Relaxed structures: amorphous Al56La44 oxide

A learned potential made each cell by melting and quenching, and DFT then relaxed it at 0 K.

A cell of the glass, with its volume free (Al23La17O60), relaxed in r2SCAN+rVV10:
100
Lattice="11.1879 0 0 0 11.1879 0 0 0 11.1879" pbc="T T T"
Al 4.209 4.754 0.001
O 6.29 9.573 0.027
O 7.645 3.409 0.148
Al 9.929 10.752 0.074
O 2.561 5.343 0.164
O 10.874 0.92 0.701
O 9.44 9.098 0.727
Al 4.63 9.602 0.741
La 1.423 3.237 0.838
O 4.353 7.818 0.797
Al 7.726 9.648 1.034
O 8.283 0.096 1.222
La 6.618 6.483 1.242
O 10.391 3.961 1.27
O 1.093 7.468 1.401
O 6.173 2.222 1.644
O 4.781 4.718 1.68
O 1.59 10.642 1.835
Al 7.752 3.169 1.914
O 3.236 2.284 1.998
Al 0.299 0.618 2.287
Al 4.77 3.02 2.335
O 7.365 8.532 2.317
O 4.519 10.285 2.311
O 7.508 4.738 2.699
La 2.905 6.44 2.674
O 1.63 4.649 2.784
La 10.937 8.567 2.804
Al 8.579 0.541 2.864
O 8.73 2.259 3.037
Al 2.948 10.297 3.008
O 0.976 1.953 3.085
O 10.232 10.979 3.155
La 10.836 3.916 3.59
Al 2.722 2.045 3.745
O 2.433 8.767 3.697
O 4.659 2.613 4.045
Al 7.489 8.95 4.035
O 7.606 10.887 4.08
O 3.058 0.35 4.237
O 4.549 6.139 4.273
Al 7.655 5.247 4.381
O 7.284 6.959 4.472
O 9.186 8.815 4.609
O 0.579 7.16 4.661
O 5.838 9.004 4.758
O 9.333 5.166 4.904
Al 5.633 7.273 5.011
La 5.299 0.172 5.057
O 2.305 2.965 5.214
Al 1.71 8.399 5.258
O 10.619 2.091 5.591
La 9.941 11.009 5.594
O 6.887 4.427 5.713
O 0.665 9.724 5.727
La 4.524 4.162 5.796
La 9.836 7.163 6.154
Al 0.961 2.703 6.283
O 5.335 7.026 6.712
O 2.757 8.166 6.669
La 9.066 3.648 6.798
O 0.298 4.284 6.757
O 5.301 1.962 6.984
O 4.844 10.151 7.099
Al 4.399 8.435 7.252
O 7.958 0.924 7.486
O 1.449 1.699 7.657
O 10.457 10.753 7.803
O 3.409 4.204 7.91
O 0.092 7.754 7.894
O 9.143 5.66 7.988
Al 6.686 2.045 8.072
La 1.284 9.665 8.113
O 7.892 8.267 8.175
La 1.429 5.543 8.273
O 7.296 3.623 8.45
La 6.799 6.094 8.456
Al 9.291 0.554 8.608
La 3.641 2.093 8.72
La 6.523 10.039 8.883
O 10.03 2.071 9.031
O 4.881 8.271 8.96
Al 0.597 2.019 9.169
O 6.139 1.317 9.619
O 0.845 3.663 9.7
La 9.663 7.975 9.696
O 2.377 7.445 9.79
O 8.779 10.698 9.892
O 1.771 1.155 10.222
La 9.559 4.35 10.342
O 5.095 5.962 10.306
O 11.144 6.198 10.268
Al 4.067 7.457 10.257
O 0.324 9.975 10.441
O 4.594 3.152 10.656
O 8.024 6.413 10.65
O 3.368 10.185 10.832
Al 6.2 2.419 11.013
Al 1.397 6.714 11.078
Al 1.751 10.804 11.168

A cell of the glass, with its volume free (Al23La17O60), relaxed in r2SCAN+rVV10:
100
Lattice="11.2694 0 0 0 11.2694 0 0 0 11.2694" pbc="T T T"
O 2.838 5.083 0.01
O 9.252 2.049 0.117
Al 2.238 6.748 0.272
Al 9.322 0.37 0.386
O 11.105 4.288 0.528
La 1.968 3.012 0.554
O 6.682 3.204 0.58
O 7.723 10.855 0.569
Al 7.118 7.346 0.66
Al 0.972 10.968 0.753
La 3.802 9.459 0.909
O 8.741 7.862 1.046
O 6.059 8.651 1.029
La 8.762 4.003 1.405
O 0.721 6.914 1.378
O 10.581 11.025 1.507
O 6.946 5.889 1.629
O 3.207 7.414 1.655
Al 6.74 10.05 1.824
Al 0.217 5.319 1.901
O 5.297 11.002 1.996
La 5.383 1.984 2.154
O 2.004 10.697 2.165
O 4.732 4.431 2.61
O 1.553 4.531 2.657
O 2.961 1.965 2.848
O 10.009 5.564 2.816
Al 6.226 5.221 3.095
O 10.92 8.815 3.237
Al 10.831 10.54 3.246
La 8.972 7.506 3.331
O 7.638 9.682 3.27
O 7.268 3.819 3.469
La 1.802 7.586 3.513
Al 2.381 0.475 3.561
O 0.696 0.369 4.201
O 7.008 1.139 4.214
La 3.051 3.92 4.24
O 6.474 6.525 4.238
O 9.59 11.08 4.415
O 4.058 8.472 4.495
Al 7.834 10.892 4.541
Al 6.949 2.78 4.833
O 3.525 11.257 4.813
Al 5.146 7.272 5.139
O 1.484 5.928 5.246
O 5.247 2.844 5.337
O 4.099 5.837 5.464
O 1.651 9.128 5.452
Al 3.306 9.654 5.547
Al 10.807 0.45 5.594
O 10.523 7.702 6.132
O 7.227 10.426 6.112
O 10.296 1.922 6.263
O 10.136 4.858 6.32
Al 0.017 6.089 6.254
La 5.306 0.612 6.427
O 7.692 3.193 6.366
Al 0.391 8.984 6.649
Al 9.422 3.358 6.685
Al 2.648 5.665 6.679
O 5.918 7.679 6.668
O 2.897 3.894 6.872
O 10.844 10.521 6.898
La 5.774 4.873 7.027
La 8.211 8.32 7.181
O 3.96 9.969 7.166
O 1.58 1.162 7.53
O 1.075 6.003 7.698
O 7.617 6.017 7.811
O 3.48 6.639 7.918
Al 2.508 2.609 8.02
O 1.243 8.672 8.172
O 3.994 1.611 8.434
O 9.592 3.126 8.453
La 10.893 1.285 8.749
Al 2.013 7.193 8.837
La 5.038 8.321 8.767
La 2.298 10.637 8.883
O 7.186 9.309 9.021
O 5.728 4.12 9.151
O 9.418 7.336 9.243
O 1.356 3.186 9.264
O 6.499 0.749 9.528
La 10.978 4.877 9.451
Al 8.042 6.245 9.469
La 7.583 2.877 9.665
Al 4.76 1.063 9.949
Al 7.574 10.668 9.996
O 9.388 10.926 9.992
O 4.246 10.623 10.107
O 0.955 6.738 10.191
O 3.217 7.779 10.233
O 6.592 6.811 10.336
O 8.652 4.925 10.438
O 1.053 0.963 10.85
La 10.613 8.298 10.96
O 1.306 9.598 11.039
O 4.215 2.104 11.265
La 5.101 4.904 11.251
